Relaxed structures: amorphous W58Al17Fe15Cu10

A learned potential made each cell by melting and quenching, and DFT then relaxed it at 0 K.

A cell of the glass, with its volume free (Al16Cu10Fe15W57), relaxed in r2SCAN:
98
Lattice="11.3345 0 0 0 11.3345 0 0 0 11.3345" pbc="T T T"
Fe 7.548 3.211 0.133
W 11.077 9.86 0.193
W 2.688 10.092 0.228
W 8.885 5.61 0.334
W 7.775 10.048 0.353
Fe 10.067 3.141 0.59
W 2.148 5.853 0.59
Cu 4.476 8.248 0.85
W 3.035 1.454 1.038
Fe 5.072 10.787 1.107
Al 1.189 3.45 1.151
W 6.266 5.193 1.399
W 5.86 1.899 1.548
W 0.18 0.866 1.622
W 9.522 8.075 1.567
Al 8.58 1.478 1.689
W 10.755 5.534 1.886
W 1.367 8.032 1.868
Fe 9.45 10.635 1.919
W 3.835 4.227 2.017
Al 6.528 8.175 2.188
W 8.303 4.007 2.603
Fe 2.087 10.754 2.617
W 6.884 10.862 2.807
W 3.67 6.825 2.867
Fe 11.261 9.772 3.038
W 10.792 2.957 3.107
W 4.11 9.37 3.173
Al 4.116 0.656 3.312
W 2.227 2.487 3.395
W 1.367 5.361 3.398
W 8.31 6.506 3.436
W 5.343 3.112 3.8
Al 8.738 9.239 3.936
Cu 7.504 1.803 3.961
Cu 5.724 5.771 3.98
W 9.905 0.542 4.068
W 10.769 7.395 4.112
Fe 10.176 4.831 4.567
W 1.712 8.641 4.693
W 6.288 8.81 4.735
W 1.305 0.358 4.77
Al 3.271 4.622 4.844
Cu 7.509 4.497 5.054
W 5.762 0.15 5.165
W 4.032 7.354 5.454
W 9.266 2.679 5.571
W 0.738 3.137 5.553
W 10.626 9.835 5.6
W 3.833 2.032 5.718
W 3.529 10.415 5.862
W 1.02 5.912 6.01
W 8.18 11.228 6.138
Al 5.389 4.326 6.222
Al 9.135 6.204 6.197
Cu 6.694 2.344 6.354
W 6.453 6.751 6.379
Al 10.878 1.047 6.736
W 8.455 8.67 6.863
Fe 3.384 5.578 7.119
W 1.155 10.332 7.233
W 2.251 7.972 7.34
W 5.739 9.397 7.256
Al 10.434 4.123 7.528
Cu 7.92 4.371 7.522
Al 10.869 7.919 7.542
W 5.469 0.563 7.837
W 2.399 1.205 7.758
W 1.664 3.808 7.867
W 8.565 1.562 8.139
W 4.201 2.995 8.255
Cu 5.522 5.216 8.42
Al 4.554 7.407 8.43
W 10.113 10.573 8.471
Fe 0.994 6.218 8.636
W 3.348 10.052 8.779
Fe 7.622 10.327 8.806
Al 7.04 7.524 8.869
Al 9.4 6.041 9.018
Fe 11.248 2.187 9.064
Fe 6.61 2.91 9.061
Fe 0.811 9.013 9.406
Al 3.17 5.171 9.562
Fe 9.071 3.543 9.738
W 9.222 8.554 9.911
Cu 7.086 5.23 10.047
W 1.228 0.333 10.112
W 4.222 0.941 10.135
W 5.489 9.579 10.141
Fe 2.258 2.824 10.287
W 0.093 4.518 10.282
W 2.712 7.795 10.273
W 6.852 0.87 10.497
Al 9.707 0.826 10.688
Cu 4.916 6.348 10.777
W 11.275 7.118 10.865
W 4.987 3.533 10.98
Cu 7.072 7.48 11.313

A cell of the glass, with its volume free (Al18Cu10Fe15W59), relaxed in r2SCAN:
102
Lattice="11.4967 0 0 0 11.4967 0 0 0 11.4967" pbc="T T T"
W 11.339 5.413 0.043
Fe 9.043 0.973 0.12
Cu 3.455 1.329 0.176
Al 10.157 7.902 0.151
W 5.99 1.813 0.502
W 4.323 4.077 0.534
Fe 1.36 2.892 0.596
W 3.61 6.758 0.808
Al 5.677 8.801 0.942
Fe 1.146 7.263 1.018
W 2.916 9.21 1.042
W 8.66 5.537 1.068
Fe 6.011 6.286 1.13
W 7.236 11.122 1.111
Cu 8.137 8.467 1.281
Al 10.244 10.632 1.469
W 1.644 0.092 1.634
Fe 10.835 1.564 1.775
W 8.41 2.554 1.901
Cu 1.956 4.822 1.907
Fe 10.824 4.035 2.045
Al 4.495 11.173 1.967
Fe 0.432 9.026 2.339
W 3.829 2.513 2.453
W 6.437 3.998 2.5
W 10.4 6.899 2.551
Al 1.241 2.36 3.092
W 4.363 5.363 3.106
W 7.318 6.886 3.142
W 6.749 9.73 3.321
W 6.154 1.045 3.399
W 4.59 8.124 3.389
W 8.933 0.347 3.519
W 2.171 6.913 3.482
Al 8.823 4.672 3.627
W 2.513 9.903 3.648
W 9.324 9.097 3.825
W 0.144 11.298 3.824
W 0.055 5.232 4.098
W 10.339 2.541 4.167
W 3.359 0.926 4.466
Cu 5.096 3.292 4.608
W 2.433 4.127 4.599
W 0.246 8.375 4.799
W 7.693 2.459 4.852
Fe 9.103 6.737 4.948
W 6.663 5.449 5.174
W 7.07 8.379 5.526
W 4.74 10.221 5.509
W 7.716 10.969 5.635
Cu 1.29 1.849 5.675
W 2.868 8.239 5.793
W 4.093 5.625 5.923
Al 10.527 10.384 6.011
W 5.497 1.111 6.133
Al 1.383 6.136 6.157
W 1.64 10.726 6.187
W 11.389 3.95 6.286
Cu 8.799 4.223 6.264
W 10.104 1.355 6.426
Cu 3.718 2.845 6.465
Cu 9.499 8.471 6.525
W 6.179 3.55 7.044
Al 5.097 8.072 7.125
Al 10.004 6.222 7.185
W 7.766 1.449 7.547
W 0.684 8.281 7.48
W 3.33 0.605 7.715
W 1.999 3.991 7.729
W 6.03 10.476 8.032
Al 0.751 1.609 8.076
W 7.574 7.894 8.134
Al 8.807 10.407 8.143
Fe 5.745 6.044 8.173
W 3.113 6.633 8.242
W 3.179 9.534 8.169
W 10.176 3.683 8.52
Al 7.825 4.989 8.493
W 0.318 10.561 8.705
W 0.49 5.849 8.791
W 4.311 4.129 8.91
Al 5.438 1.647 9.074
W 10.15 8.184 9.097
Al 9.85 1.099 9.207
Fe 2.757 2.231 9.661
Fe 7.847 2.69 9.662
Fe 7.46 0.353 9.916
Fe 0.61 3.259 9.935
Fe 9.55 5.856 9.899
W 4.906 8.309 9.852
Al 1.813 7.971 10.166
Al 2.411 10.974 10.338
Fe 4.962 5.903 10.381
Al 7.408 9.461 10.358
W 7.356 6.874 10.547
Cu 9.755 10.373 10.547
W 2.31 5.035 10.554
W 5.075 10.86 10.654
W 0.241 0.891 10.969
W 6.912 4.263 11.114
W 9.892 3.262 11.23
Cu 0.491 9.663 11.382

A cell of the glass, with its volume free (Al16Cu10Fe15W57), relaxed in r2SCAN:
98
Lattice="11.3526 0 0 0 11.3526 0 0 0 11.3526" pbc="T T T"
W 3.201 9.852 0.111
W 9.888 1.754 0.154
W 5.986 3.729 0.266
W 5.274 0.732 0.457
W 10.758 4.269 0.599
W 0.204 11.066 0.553
Fe 3.901 5.396 0.716
W 8.406 10.752 0.901
W 1.203 8.458 1.094
W 2.675 0.804 1.341
W 5.956 9.441 1.278
W 10.648 6.777 1.495
W 8.138 7.881 1.46
W 7.474 2.037 1.616
Cu 5.92 6.467 1.621
W 8.3 5.2 1.685
W 3.837 7.885 1.711
W 2.418 3.518 2.08
Fe 9.448 3.003 2.397
Fe 10.229 9.29 2.363
W 0.343 1.922 2.54
Fe 4.718 2.172 2.458
W 1.974 6.09 2.581
W 4.132 10.674 2.85
Fe 6.488 0.224 2.985
W 9.591 0.441 3.029
W 5.888 4.285 2.994
W 1.13 10.436 3.149
W 11.088 4.866 3.192
W 7.86 9.602 3.524
Al 6.946 6.763 3.839
Cu 0.34 7.884 3.773
Fe 2.725 8.468 3.822
Al 2.681 1.342 3.865
Al 9.44 7.147 3.92
Al 4.293 6.382 4.088
W 8.505 4.462 4.226
Fe 7.568 2.109 4.28
Al 5.339 8.897 4.408
W 3.678 3.878 4.463
Fe 10.116 2.608 4.687
W 1.193 3.386 4.836
W 10.056 9.822 4.944
Al 5.144 1.632 4.957
W 0.487 0.582 5.215
W 1.684 6.208 5.263
W 3.395 10.581 5.52
Cu 6.445 11.029 5.522
W 6.252 4.315 5.635
W 8.997 0.68 5.815
W 10.678 5.051 5.834
Fe 7.801 8.672 5.938
Al 1.115 9.312 5.936
Cu 2.731 1.89 6.177
Fe 5.88 6.902 6.173
Cu 10.592 7.601 6.174
Al 8.234 6.117 6.274
W 3.473 7.936 6.255
Cu 8.73 3.5 6.812
Al 3.782 5.365 6.788
Cu 6.872 1.892 7.068
W 0.004 2.424 7.055
Fe 4.614 3.142 7.108
Al 5.576 9.36 7.15
Fe 1.832 0.112 7.547
W 4.559 0.573 7.522
Cu 10.683 10.856 7.491
Al 1.147 7.477 7.812
W 7.898 10.53 7.836
Al 1.164 4.88 7.895
W 6.661 4.805 8.346
W 9.825 5.638 8.283
Fe 4.817 7.095 8.326
W 7.307 7.492 8.347
Al 9.185 1.642 8.42
W 9.763 8.497 8.441
W 3.206 9.449 8.381
W 2.435 2.711 8.66
Al 0.29 0.852 9.302
W 5.343 2.319 9.386
Fe 10.929 3.527 9.442
W 4.165 4.841 9.431
W 0.87 9.473 9.639
W 5.416 10.556 9.664
Cu 9.667 10.919 9.826
W 2.955 0.567 9.925
W 0.116 6.669 10.138
W 7.417 0.979 10.229
W 8.228 3.68 10.234
Al 2.732 7.341 10.24
W 7.629 9.18 10.264
W 8.841 6.344 10.525
Cu 4.971 8.195 10.512
Al 6.243 6.244 10.598
W 1.863 4.823 10.734
W 1.18 2.349 11.192
W 10.095 8.792 11.166
Fe 3.667 2.89 11.293

A cell of the glass, with its volume free (Al18Cu10Fe15W59), relaxed in r2SCAN:
102
Lattice="11.4927 0 0 0 11.4927 0 0 0 11.4927" pbc="T T T"
Fe 10.956 5.158 0.037
W 0.814 3.144 0.22
Al 8.321 0.042 0.425
Al 9.8 2.362 0.451
W 2.067 5.85 0.496
Al 7.051 5.256 0.623
W 7.192 2.549 0.673
Al 6.419 7.744 0.732
W 5.855 10.391 0.964
Cu 0.732 0.091 1.233
W 4.832 3.976 1.202
W 1.606 8.896 1.35
W 11.081 7.181 1.53
W 3.356 11.188 1.636
W 8.697 9.02 1.74
W 2.772 2.393 1.939
W 4.199 8.4 1.895
W 9.448 4.574 1.967
Al 10.167 11.398 2.391
W 5.57 1.296 2.491
Fe 0.508 4.866 2.467
Fe 8.067 6.63 2.498
W 11.336 2.44 2.616
W 5.392 6.071 2.76
W 8.603 1.951 2.923
Al 2.927 5.101 2.881
W 7.042 3.982 3.049
W 7.499 10.966 3.099
Cu 1.534 7.115 3.306
W 11.235 9.217 3.435
Al 6.594 8.342 3.746
W 2.342 9.718 3.716
W 1.203 0.489 3.8
Al 4.558 3.329 3.789
W 10.206 6.72 3.89
W 4.955 10.42 4.046
Fe 3.651 0.974 4.371
Al 3.855 7.647 4.38
W 1.898 3.216 4.545
Cu 10.678 4.223 4.5
Cu 8.844 9.082 4.462
Cu 7.815 5.832 4.758
W 6.473 1.418 4.994
W 9.267 0.234 5.073
Al 11.107 1.994 5.282
Fe 3.709 5.125 5.255
Al 1.045 5.678 5.379
Cu 6.208 4.135 5.527
Al 8.564 3.206 5.557
Cu 1.355 8.194 5.59
Fe 7.088 10.349 5.64
Al 5.722 6.444 5.844
W 0.229 10.743 5.899
Al 10.523 8.335 6.121
W 2.879 10.365 6.171
W 4.24 2.775 6.305
W 1.973 1.585 6.534
W 9.857 5.838 6.494
W 5.125 8.919 6.471
W 7.84 7.879 6.602
W 3.257 6.942 6.867
W 5.026 0.216 6.993
Fe 9.224 10.161 6.993
W 11.389 3.788 7.203
W 7.913 0.811 7.313
W 2.41 4.36 7.55
W 7.538 5.269 7.568
Fe 6.473 2.748 7.676
W 10.706 1.067 7.757
W 0.556 6.742 7.861
Fe 8.904 3.275 8.03
W 4.899 5.001 8.099
W 6.854 9.732 8.285
W 2.385 8.75 8.411
W 1.938 0.006 8.49
Al 11.319 9.735 8.542
W 4.051 1.963 8.82
W 9.268 8.037 8.815
Fe 1.31 2.457 9.014
Al 4.87 7.94 9.076
Al 10.007 5.524 9.169
Fe 2.888 6.272 9.414
W 9.011 10.86 9.389
Fe 0.924 4.868 9.614
W 6.425 0.517 9.674
Cu 10.621 3.168 9.715
W 7.139 6.712 9.668
Fe 8.527 1.821 9.844
W 6.06 3.647 10.053
W 4.182 10.666 10.125
W 11.155 0.641 10.314
W 0.447 7.462 10.406
W 3.23 3.834 10.483
Cu 8.605 4.283 10.633
W 1.607 10.121 10.659
Fe 7.626 9.305 10.777
W 2.332 1.172 10.941
Fe 4.847 6.023 10.915
Cu 3.232 8.095 10.951
W 9.033 6.98 11.432
W 10.512 9.627 11.423
Al 4.808 1.523 11.491

A cell of the glass, with its volume free (Al16Cu10Fe15W57), relaxed in r2SCAN:
98
Lattice="11.348 0 0 0 11.348 0 0 0 11.348" pbc="T T T"
Fe 1.769 1.937 0.051
W 10.611 9.444 0.06
W 1.422 10.98 0.057
Fe 1.486 5.73 0.319
W 8.684 7.246 0.25
Al 3.024 4.048 0.586
W 5.652 3.952 0.567
W 8.43 0.542 0.694
W 5.607 10.595 0.747
W 1.959 8.078 0.809
W 3.966 1.569 0.916
W 10.369 5.02 1.047
Fe 6.314 6.362 1.419
W 10.955 0.621 1.748
Fe 4.582 8.156 1.809
Cu 9.397 2.72 1.917
W 0.742 3.18 1.895
Al 8.001 4.623 1.875
W 11.07 7.343 1.974
W 3.302 10.272 2.002
W 6.996 8.653 2.07
W 6.573 2.19 2.281
Fe 4.028 5.899 2.314
W 9.378 9.636 2.309
W 0.832 9.725 2.607
W 1.629 5.522 2.776
Cu 6.862 10.993 2.878
W 3.753 3.306 3.028
W 8.612 6.947 3.186
Al 8.706 0.745 3.423
Al 1.851 0.983 3.365
W 4.569 0.775 3.472
W 6.065 4.808 3.453
W 10.372 4.884 3.7
Al 2.619 7.84 3.679
Al 5.125 9.559 3.995
W 10.671 2.144 4.069
Fe 8.207 3.006 4.296
W 6.137 7.176 4.445
W 10.972 8.109 4.491
W 10.857 10.91 4.499
W 1.395 3.472 4.653
W 8.252 9.679 4.711
W 3.815 4.995 5.063
Al 5.791 2.953 5.23
W 1.991 10 5.215
Al 8.05 5.214 5.274
W 6.784 0.486 5.419
W 3.327 2.047 5.516
W 1.271 5.861 5.569
Fe 3.815 7.794 5.978
Al 4.323 11.046 5.997
W 9.239 0.928 6.232
W 10.342 3.891 6.198
Fe 10.289 6.488 6.214
W 8.223 7.695 6.312
Al 0.62 1.355 6.368
W 5.926 9.058 6.676
W 10.527 9.555 6.739
Cu 7.737 2.963 6.869
W 5.975 5.902 6.907
W 1.312 8.019 7.003
W 1.772 3.643 7.312
Fe 4.387 3.633 7.263
Fe 3.105 5.952 7.417
W 8.076 10.192 7.7
Cu 1.223 10.774 7.717
Cu 3.051 1.056 7.787
W 5.738 1.092 7.816
W 8.594 5.393 7.891
Al 3.348 9.694 7.996
W 0.275 5.658 8.244
W 10.101 2.944 8.526
W 9.899 7.928 8.646
W 4.686 7.495 8.708
Cu 6.584 3.451 8.883
Al 7.297 7.709 8.854
Al 1.025 1.462 9.132
W 8.163 1.174 9.165
Cu 4.905 4.972 9.234
W 5.827 10.146 9.221
W 10.283 11.009 9.153
Fe 2.206 7.198 9.435
Cu 0.968 9.198 9.49
Al 3.843 2.669 9.586
Cu 2.58 4.799 9.557
Fe 9.645 5.147 10.02
Fe 3.611 0.237 10.068
Al 0.549 3.846 10.331
Cu 6.993 5.655 10.254
W 6.043 1.403 10.647
Al 11.247 7.023 10.62
W 8.092 9.758 10.558
W 3.728 9.181 10.686
Fe 10.5 1.888 10.938
W 8.155 3.216 11
Fe 6.102 8.078 10.99
W 4.146 6.444 11.183

A cell of the glass, with its volume free (Al18Cu10Fe15W59), relaxed in r2SCAN:
102
Lattice="11.5038 0 0 0 11.5038 0 0 0 11.5038" pbc="T T T"
Cu 0.383 4.995 0.164
Cu 0.282 2.674 0.297
Cu 7.419 1.53 0.411
W 5.625 11.075 0.531
W 3.487 7.315 0.662
W 0.021 7.511 0.704
W 1.641 9.725 0.688
W 7.124 4.016 1.064
W 9.358 5.964 1.086
W 3.16 0.372 1.21
W 8.628 8.757 1.295
Al 2.387 2.987 1.424
Al 6.38 6.588 1.375
Al 9.152 11.409 1.397
W 4.432 4.771 1.548
Fe 9.594 2.492 1.806
Fe 6.246 9.021 1.978
Fe 11.039 9.933 2.049
W 0.499 0.869 2.243
Al 3.876 9.34 2.241
W 5.096 2.173 2.263
Cu 11.24 4.122 2.294
W 1.961 5.522 2.429
Fe 7.057 11.31 2.63
W 1.721 7.958 2.998
W 10.442 7.666 3.072
W 7.608 2.237 3.151
W 6.182 4.576 3.542
W 7.722 7.316 3.52
W 1.914 10.609 3.537
W 8.892 5.019 3.56
W 4.485 6.754 3.57
Cu 9.77 0.433 3.674
W 4.798 11.306 3.7
W 2.898 1.603 3.768
Fe 3.656 4 3.805
Al 8.678 9.765 3.902
Al 1.258 3.513 4.208
Fe 11.207 9.902 4.34
W 10.189 2.879 4.401
W 0.013 5.714 4.386
Al 5.88 8.98 4.411
W 0.537 1.065 5.138
Cu 5.237 2.092 5.102
W 3.32 9.102 5.139
W 7.55 0.562 5.285
W 2.562 6.149 5.349
Fe 0.791 8.121 5.414
W 7.58 3.471 5.572
W 9.705 7.655 5.605
Fe 3.069 0.19 5.777
W 7.181 6.274 5.798
W 4.894 4.706 5.928
Al 9.707 4.948 6.104
W 9.817 10.745 6.208
Al 2.865 2.971 6.309
W 5.452 10.868 6.259
W 7.552 9.072 6.397
W 1.069 10.275 6.606
W 4.93 7.635 6.663
W 9.582 1.895 6.81
W 0.337 3.514 6.89
Al 0.27 6.275 7.08
W 6.585 2.196 7.524
Al 2.319 8.026 7.471
Al 4.09 1.177 7.76
Fe 7.761 11.349 7.799
W 1.425 0.962 7.851
W 3.224 5.397 7.945
W 6.364 5.149 8.036
W 8.992 6.733 7.965
Cu 3.524 10.173 7.966
Cu 11.142 8.514 8.168
W 8.872 4.039 8.41
Fe 8.784 9.342 8.462
Fe 4.6 3.459 8.748
Fe 6.786 7.486 8.664
Al 5.892 9.723 8.68
W 10.561 11.309 8.707
Cu 0.938 5.025 9.066
W 11.146 2.624 9.236
W 4.26 7.46 9.278
Fe 1.434 10.055 9.284
W 8.558 1.603 9.359
W 2.271 2.855 9.37
W 5.922 0.756 9.658
Fe 6.856 3.282 10.042
Al 10.469 5.76 9.959
Fe 3.381 0.587 10.089
Al 1.638 7.592 10.078
W 7.841 5.667 10.373
W 8.098 10.742 10.426
W 5.277 5.418 10.536
W 9.138 7.912 10.485
Al 1.029 0.574 10.761
W 3.781 9.671 10.779
W 2.774 5.048 10.938
W 10.717 9.878 10.924
Al 6.366 8.428 11.011
Al 9.379 3.566 11.103
Cu 10.173 1.04 11.19
W 4.7 2.64 11.245
